Relaxed structures: NiIn with Zn on 5 of 12 In sites

The cell and atoms relaxed within their starting symmetry. The learned potential PET-MAD chose the sites of any additives.

The crystal (In7Ni12Zn5), relaxed in r2SCAN:
{"group": "Fmm2", "cell": {"a": 8.218, "b": 10.278, "c": 17.799}, "sites": [["In", "4a", 0, 0, 0.9156], ["In", "8b", 0.25, 0.25, 0.4997], ["In", "8c", 0, 0.2491, 0.6674], ["In", "8d", 0.2453, 0, 0.2502], ["Ni", "8b", 0.25, 0.25, 0.2546], ["Ni", "8d", 0.245, 0, 0.5004], ["Ni", "16e", 0.2447, 0.1268, 0.3748], ["Ni", "16e", 0.2498, 0.1196, 0.1227], ["Zn", "4a", 0, 0, 0.0814], ["Zn", "4a", 0, 0, 0.4163], ["Zn", "4a", 0, 0, 0.5797], ["Zn", "8c", 0, 0.2474, 0.3362]]}
